Relaxed crystal structures

BaTe2F10 (C2/c), relaxed in HSE06+D3:
{"group": "C2/c", "cell": {"a": 17.221, "b": 4.829, "c": 10.17, "beta": 111.77}, "sites": [["Ba", "4e", 0, 0.0419, 0.25], ["Te", "8f", 0.1596, 0.4508, 0.5657], ["F", "8f", 0.0621, 0.2477, 0.5539], ["F", "8f", 0.0736, 0.433, 0.8753], ["F", "8f", 0.1079, 0.2871, 0.155], ["F", "8f", 0.168, 0.1069, 0.4625], ["F", "8f", 0.2023, 0.2537, 0.7434]]}

Ti8Cu3Te (C2/m), relaxed in HSE06+D3:
{"group": "C2/m", "cell": {"a": 8.552, "b": 8.552, "c": 5.392, "beta": 113.28}, "sites": [["Te", "2a", 0, 0, 0], ["Cu", "2b", 0, 0.5, 0], ["Cu", "4e", 0.25, 0.25, 0], ["Ti", "4i", 0.3415, 0, 0.3153], ["Ti", "4i", 0.8228, 0, 0.3382], ["Ti", "8j", 0.0828, 0.2616, 0.3296]]}

Ti8Cu3Te (C2/m), relaxed in optB86b-vdW:
{"group": "C2/m", "cell": {"a": 8.719, "b": 8.699, "c": 5.501, "beta": 113.14}, "sites": [["Te", "2a", 0, 0, 0], ["Cu", "2b", 0, 0.5, 0], ["Cu", "4e", 0.25, 0.25, 0], ["Ti", "4i", 0.3412, 0, 0.3156], ["Ti", "4i", 0.8218, 0, 0.3368], ["Ti", "8j", 0.0826, 0.2609, 0.3294]]}

Ti8OsCu2Te (C2/m), relaxed in HSE06+D3:
{"group": "C2/m", "cell": {"a": 8.666, "b": 8.651, "c": 5.295, "beta": 114.33}, "sites": [["Te", "2a", 0, 0, 0], ["Os", "2b", 0, 0.5, 0], ["Cu", "4e", 0.25, 0.25, 0], ["Ti", "4i", 0.34, 0, 0.3185], ["Ti", "4i", 0.8222, 0, 0.3313], ["Ti", "8j", 0.0814, 0.2607, 0.3252]]}

Ti16Os3Cu3Te2 (C2/m), relaxed in HSE06+D3:
{"group": "C2/m", "cell": {"a": 8.622, "b": 8.631, "c": 10.616, "beta": 113.91}, "sites": [["Te", "2a", 0, 0, 0], ["Os", "2b", 0, 0.5, 0], ["Cu", "4e", 0.25, 0.25, 0], ["Te", "2c", 0, 0, 0.5], ["Cu", "2d", 0, 0.5, 0.5], ["Os", "4f", 0.25, 0.25, 0.5], ["Ti", "4i", 0.3391, 0, 0.1576], ["Ti", "4i", 0.8217, 0, 0.166], ["Ti", "8j", 0.0824, 0.2606, 0.1648], ["Ti", "4i", 0.3397, 0, 0.6603], ["Ti", "4i", 0.8246, 0, 0.6673], ["Ti", "8j", 0.0811, 0.2588, 0.6631]]}

Ti8OsCu2Te (P-1), relaxed in HSE06+D3:
{"group": "P-1", "cell": {"a": 6.13, "b": 6.023, "c": 5.352, "alpha": 73.81, "beta": 106.71, "gamma": 89.91}, "sites": [["Te", "1a", 0, 0, 0], ["Os", "1d", 0.5, 0, 0], ["Cu", "1c", 0, 0.5, 0], ["Cu", "1e", 0.5, 0.5, 0], ["Ti", "2i", 0.3417, 0.6614, 0.3143], ["Ti", "2i", 0.8215, 0.1733, 0.3373], ["Ti", "2i", 0.3451, 0.1745, 0.33], ["Ti", "2i", 0.8184, 0.6616, 0.3278]]}

Ti8OsCu2Te (Pmmm), relaxed in HSE06+D3:
{"group": "Pmmm", "cell": {"a": 4.086, "b": 4.065, "c": 11.041}, "sites": [["Te", "1a", 0, 0, 0], ["Cu", "1f", 0.5, 0.5, 0], ["Os", "1d", 0.5, 0, 0.5], ["Cu", "1g", 0, 0.5, 0.5], ["Ti", "2s", 0.5, 0, 0.1849], ["Ti", "2r", 0, 0.5, 0.1847], ["Ti", "2q", 0, 0, 0.3524], ["Ti", "2t", 0.5, 0.5, 0.3532]]}

Ti4OsCu (Cmmm), relaxed in HSE06+D3:
{"group": "Cmmm", "cell": {"a": 4.209, "b": 9.746, "c": 4.188}, "sites": [["Ti", "4i", 0, 0.3391, 0], ["Ti", "4j", 0, 0.1579, 0.5], ["Os", "2a", 0, 0, 0], ["Cu", "2c", 0.5, 0, 0.5]]}

Ti8OsCu2Te (Cmcm), relaxed in HSE06+D3:
{"group": "Cmcm", "cell": {"a": 8.655, "b": 8.666, "c": 9.64}, "sites": [["Te", "4c", 0, 0.122, 0.25], ["Os", "4c", 0, 0.6279, 0.25], ["Cu", "8g", 0.2547, 0.3753, 0.25], ["Ti", "8f", 0, 0.3858, 0.4079], ["Ti", "8f", 0, 0.8648, 0.4168], ["Ti", "16h", 0.2607, 0.1256, 0.4124]]}

Ti8OsCu2Te (P3m1), relaxed in HSE06+D3:
{"group": "P3m1", "cell": {"a": 4.381, "c": 10.734}, "sites": [["Te", "1a", 0, 0, 0], ["Ti", "1b", "1/3", "2/3", 0.1078], ["Ti", "1c", "2/3", "1/3", 0.1655], ["Ti", "1a", 0, 0, 0.2622], ["Os", "1b", "1/3", "2/3", 0.345], ["Ti", "1c", "2/3", "1/3", 0.4233], ["Cu", "1a", 0, 0, 0.4913], ["Ti", "1b", "1/3", "2/3", 0.5867], ["Cu", "1c", "2/3", "1/3", 0.6714], ["Ti", "1a", 0, 0, 0.7337], ["Ti", "1b", "1/3", "2/3", 0.8463], ["Ti", "1c", "2/3", "1/3", 0.8996]]}

Ti8OsCu2Te (P2/c), relaxed in HSE06+D3:
{"group": "P2/c", "cell": {"a": 6.121, "b": 6.132, "c": 10.109, "beta": 107.75}, "sites": [["Te", "2e", 0, 0.1211, 0.25], ["Os", "2f", 0.5, 0.6287, 0.25], ["Cu", "2e", 0, 0.6296, 0.25], ["Cu", "2f", 0.5, 0.1208, 0.25], ["Ti", "4g", 0.8218, 0.865, 0.4163], ["Ti", "4g", 0.3389, 0.3856, 0.4086], ["Ti", "4g", 0.3423, 0.8643, 0.4133], ["Ti", "4g", 0.8206, 0.386, 0.4115]]}

Ti8OsCu2Te (P-1), relaxed in HSE06+D3:
{"group": "P-1", "cell": {"a": 6.063, "b": 6.874, "c": 9.261, "alpha": 105, "beta": 80.76, "gamma": 102.52}, "sites": [["Te", "2i", 0.9351, 0.8513, 0.1258], ["Cu", "2i", 0.4231, 0.8398, 0.1294], ["Os", "2i", 0.3085, 0.616, 0.3729], ["Cu", "2i", 0.8128, 0.6054, 0.3857], ["Ti", "2i", 0.2866, 0.1862, 0.1228], ["Ti", "2i", 0.7443, 0.1859, 0.1237], ["Ti", "2i", 0.1515, 0.9405, 0.3796], ["Ti", "2i", 0.629, 0.9403, 0.3768], ["Ti", "2i", 0.4112, 0.473, 0.8627], ["Ti", "2i", 0.895, 0.4841, 0.8678], ["Ti", "2i", 0.0234, 0.7128, 0.622], ["Ti", "2i", 0.5231, 0.7032, 0.6145]]}

Ti16OsCu5Te2 (P1), relaxed in HSE06+D3:
{"group": "P1", "cell": {"a": 6.042, "b": 6.899, "c": 9.217, "alpha": 103.59, "beta": 80.76, "gamma": 102.49}, "sites": [["Te", "1a", 0.9351, 0.8513, 0.1258], ["Te", "1a", 0.0676, 0.1684, 0.8791], ["Cu", "1a", 0.4197, 0.8428, 0.1316], ["Cu", "1a", 0.5794, 0.1779, 0.8722], ["Os", "1a", 0.3059, 0.6179, 0.3765], ["Cu", "1a", 0.7043, 0.3883, 0.6304], ["Cu", "1a", 0.8139, 0.6105, 0.3847], ["Cu", "1a", 0.175, 0.3978, 0.6169], ["Ti", "1a", 0.2863, 0.1882, 0.1265], ["Ti", "1a", 0.7131, 0.8313, 0.8817], ["Ti", "1a", 0.7411, 0.1878, 0.1279], ["Ti", "1a", 0.2593, 0.8293, 0.8767], ["Ti", "1a", 0.1501, 0.9443, 0.3825], ["Ti", "1a", 0.8466, 0.0611, 0.623], ["Ti", "1a", 0.6274, 0.94, 0.3772], ["Ti", "1a", 0.3698, 0.0626, 0.6262], ["Ti", "1a", 0.4138, 0.4896, 0.8659], ["Ti", "1a", 0.5859, 0.5299, 0.1391], ["Ti", "1a", 0.896, 0.5012, 0.8747], ["Ti", "1a", 0.1064, 0.5176, 0.1328], ["Ti", "1a", 0.0271, 0.7207, 0.6241], ["Ti", "1a", 0.9795, 0.2896, 0.3779], ["Ti", "1a", 0.5193, 0.7097, 0.6167], ["Ti", "1a", 0.4739, 0.2986, 0.3884]]}

Ti8RuCu2Te (C2/m), relaxed in HSE06+D3:
{"group": "C2/m", "cell": {"a": 8.659, "b": 8.649, "c": 5.278, "beta": 114.3}, "sites": [["Te", "2a", 0, 0, 0], ["Ru", "2b", 0, 0.5, 0], ["Cu", "4e", 0.25, 0.25, 0], ["Ti", "4i", 0.3405, 0, 0.3162], ["Ti", "4i", 0.8225, 0, 0.3331], ["Ti", "8j", 0.0817, 0.2611, 0.3256]]}

Ti8OsCu2Te (P-1), relaxed in HSE06+D3:
{"group": "P-1", "cell": {"a": 6.055, "b": 12.557, "c": 5.247, "alpha": 72.58, "beta": 106.82, "gamma": 89.91}, "sites": [["Te", "2i", 0.0037, 0.1319, 0.0079], ["Cu", "2i", 0.5016, 0.1374, 0.0084], ["Os", "2i", 0.5037, 0.3758, 0.0101], ["Cu", "2i", 0.002, 0.3869, 0.0137], ["Ti", "2i", 0.3511, 0.9584, 0.3147], ["Ti", "2i", 0.8158, 0.9592, 0.3311], ["Ti", "2i", 0.3426, 0.2221, 0.3366], ["Ti", "2i", 0.8261, 0.2176, 0.3485], ["Ti", "2i", 0.3362, 0.6967, 0.3137], ["Ti", "2i", 0.819, 0.6963, 0.3161], ["Ti", "2i", 0.3347, 0.4626, 0.3205], ["Ti", "2i", 0.8263, 0.4626, 0.32]]}

Cu2TiTe2 (P-3m1), relaxed in HSE06+D3:
{"group": "P-3m1", "cell": {"a": 4.107, "c": 6.932}, "sites": [["Ti", "1a", 0, 0, 0], ["Te", "2d", "1/3", "2/3", 0.2335], ["Cu", "2d", "1/3", "2/3", 0.6035]]}

KCu4AsTe (R3m), relaxed in HSE06+D3:
{"group": "R3m", "cell": {"a": 4.181, "c": 25.196}, "sites": [["K", "3a", 0, 0, 0], ["Te", "3a", 0, 0, 0.2407], ["As", "3a", 0, 0, 0.7521], ["Cu", "3a", 0, 0, 0.1335], ["Cu", "3a", 0, 0, 0.8463], ["Cu", "3a", 0, 0, 0.4325], ["Cu", "3a", 0, 0, 0.5365]]}

Ti8RuCu2Te (P-1), relaxed in HSE06+D3:
{"group": "P-1", "cell": {"a": 6.065, "b": 6.875, "c": 9.225, "alpha": 100.46, "beta": 99.39, "gamma": 102.69}, "sites": [["Ti", "2i", 0.1537, 0.3164, 0.3772], ["Ti", "2i", 0.1558, 0.0253, 0.6367], ["Ti", "2i", 0.1596, 0.5619, 0.1234], ["Ti", "2i", 0.1638, 0.7964, 0.8858], ["Ti", "2i", 0.3064, 0.6839, 0.6252], ["Ti", "2i", 0.3197, 0.4406, 0.8789], ["Ti", "2i", 0.3289, 0.2136, 0.1202], ["Ti", "2i", 0.3297, 0.9855, 0.3675], ["Ru", "2i", 0.0039, 0.8848, 0.1276], ["Cu", "2i", 0.0116, 0.6623, 0.3711], ["Cu", "2i", 0.4981, 0.1031, 0.886], ["Te", "2i", 0.4967, 0.3475, 0.6242]]}

K3Cu4Te4 (P63/mmc), relaxed in HSE06+D3:
{"group": "P6_3/mmc", "cell": {"a": 8.652, "c": 9.763}, "sites": [["K", "6g", 0.5, 0, 0], ["Cu", "6h", 0.1652, 0.3304, 0.25], ["Cu", "2d", "1/3", "2/3", 0.75], ["Te", "6h", 0.834, 0.668, 0.25], ["Te", "2c", "1/3", "2/3", 0.25]]}

K3Cu5Te4 (P-3m1), relaxed in optB86b-vdW:
{"group": "P-3m1", "cell": {"a": 8.877, "c": 9.998}, "sites": [["K", "3e", 0.5, 0, 0], ["K", "3f", 0.5, 0, 0.5], ["Cu", "2c", 0, 0, 0.2142], ["Cu", "2d", "1/3", "2/3", 0.2328], ["Cu", "6i", 0.1656, 0.8344, 0.7541], ["Te", "2d", "1/3", "2/3", 0.7518], ["Te", "6i", 0.1689, 0.8311, 0.2547]]}

K3Cu5Te4 (P-3m1), relaxed in HSE06+D3:
{"group": "P-3m1", "cell": {"a": 8.806, "c": 9.369}, "sites": [["K", "3e", 0.5, 0, 0], ["K", "3f", 0.5, 0, 0.5], ["Cu", "2c", 0, 0, 0.1965], ["Cu", "2d", "1/3", "2/3", 0.2321], ["Cu", "6i", 0.166, 0.834, 0.7532], ["Te", "2d", "1/3", "2/3", 0.7513], ["Te", "6i", 0.1676, 0.8324, 0.2531]]}

KCuTe (P63/mmc), relaxed in optB86b-vdW:
{"group": "P6_3/mmc", "cell": {"a": 4.455, "c": 9.862}, "sites": [["K", "2a", 0, 0, 0], ["Cu", "2c", "1/3", "2/3", 0.25], ["Te", "2d", "1/3", "2/3", 0.75]]}

K13Cu15Te14 (P3), relaxed in optB86b-vdW:
{"group": "P3", "cell": {"a": 11.765, "c": 9.928}, "sites": [["K", "3d", 0.2836, 0.8589, 0], ["K", "3d", 0.7185, 0.1411, -0.0005], ["K", "3d", 0.2861, 0.8563, 0.5082], ["K", "3d", 0.7135, 0.1416, 0.5085], ["K", "1a", 0, 0, 0.519], ["Cu", "1a", 0, 0, 0.1963], ["Cu", "3d", 0.1864, 0.2332, 0.2487], ["Cu", "3d", 0.4844, 0.0946, 0.2491], ["Cu", "1b", "1/3", "2/3", 0.2508], ["Te", "3d", 0.8055, 0.7569, 0.2584], ["Te", "3d", 0.5263, 0.9029, 0.2524], ["Te", "1c", "2/3", "1/3", 0.2521], ["Te", "3d", 0.1899, 0.2378, 0.7544], ["Te", "3d", 0.476, 0.0951, 0.7546], ["Te", "1b", "1/3", "2/3", 0.7557], ["Cu", "3d", 0.8106, 0.763, 0.7559], ["Cu", "3d", 0.525, 0.9049, 0.7533], ["Cu", "1c", "2/3", "1/3", 0.7551]]}

K13Cu15Te14 (P3), relaxed in HSE06+D3:
{"group": "P3", "cell": {"a": 11.659, "c": 9.449}, "sites": [["K", "3d", 0.2853, 0.857, 0.0001], ["K", "3d", 0.7155, 0.1423, 1], ["K", "3d", 0.2841, 0.8573, 0.5066], ["K", "3d", 0.715, 0.141, 0.5071], ["K", "1a", 0, 0, 0.5165], ["Cu", "1a", 0, 0, 0.1692], ["Cu", "3d", 0.1891, 0.2361, 0.2438], ["Cu", "3d", 0.4805, 0.0951, 0.248], ["Cu", "1b", "1/3", "2/3", 0.2522], ["Te", "3d", 0.8083, 0.7605, 0.2527], ["Te", "3d", 0.5248, 0.9039, 0.2531], ["Te", "1c", "2/3", "1/3", 0.2543], ["Te", "3d", 0.1896, 0.2372, 0.7589], ["Te", "3d", 0.4757, 0.095, 0.7534], ["Te", "1b", "1/3", "2/3", 0.752], ["Cu", "3d", 0.8111, 0.7636, 0.7618], ["Cu", "3d", 0.5251, 0.9051, 0.7533], ["Cu", "1c", "2/3", "1/3", 0.7539]]}

K13Cu15Te14 (P1), relaxed in HSE06+D3:
{"group": "P1", "cell": {"a": 11.681, "b": 11.681, "c": 9.343, "alpha": 90.13, "beta": 90.11, "gamma": 120.13}, "sites": [["Cu", "1a", 0.1005, 0.9497, 0], ["K", "1a", 0.3053, 0.8479, -0.0009], ["K", "1a", 0.1479, 0.4266, 0.0001], ["K", "1a", 0.5763, 0.7139, -0.0012], ["K", "1a", 0.7212, 0.1413, -0.0003], ["K", "1a", 0.8565, 0.5626, 0.0025], ["K", "1a", 0.4394, 0.2909, -0.0024], ["K", "1a", 0.0043, -0.0008, 0.4996], ["K", "1a", 0.2865, 0.8584, 0.4992], ["K", "1a", 0.1454, 0.4217, 0.4998], ["K", "1a", 0.5824, 0.7157, 0.4988], ["K", "1a", 0.7229, 0.1409, 0.5004], ["K", "1a", 0.8642, 0.5755, 0.501], ["K", "1a", 0.4276, 0.2807, 0.4989], ["Cu", "1a", 0.1931, 0.2373, 0.2369], ["Cu", "1a", 0.7694, 0.9516, 0.2411], ["Cu", "1a", 0.0499, 0.8045, 0.2319], ["Cu", "1a", 0.4793, 0.0918, 0.2415], ["Cu", "1a", 0.9086, 0.3775, 0.2527], ["Cu", "1a", 0.6257, 0.5238, 0.2508], ["Cu", "1a", 0.3386, 0.6644, 0.2546], ["Te", "1a", 0.8161, 0.7621, 0.2415], ["Te", "1a", 0.2383, 0.0453, 0.2276], ["Te", "1a", 0.9571, 0.1882, 0.2457], ["Te", "1a", 0.5296, 0.9033, 0.2548], ["Te", "1a", 0.1, 0.6169, 0.2516], ["Te", "1a", 0.3865, 0.4745, 0.2504], ["Te", "1a", 0.6695, 0.3303, 0.2551], ["Te", "1a", 0.1943, 0.2353, 0.7569], ["Te", "1a", 0.7686, 0.9526, 0.7536], ["Te", "1a", 0.0517, 0.812, 0.7716], ["Te", "1a", 0.4815, 0.0935, 0.7485], ["Te", "1a", 0.9106, 0.3814, 0.7493], ["Te", "1a", 0.6246, 0.5233, 0.7471], ["Te", "1a", 0.3382, 0.6648, 0.7415], ["Cu", "1a", 0.8132, 0.7629, 0.7624], ["Cu", "1a", 0.2456, 0.0501, 0.7678], ["Cu", "1a", 0.958, 0.189, 0.7587], ["Cu", "1a", 0.5308, 0.9034, 0.7444], ["Cu", "1a", 0.1011, 0.6197, 0.758], ["Cu", "1a", 0.385, 0.4733, 0.7476], ["Cu", "1a", 0.6718, 0.3323, 0.7471]]}
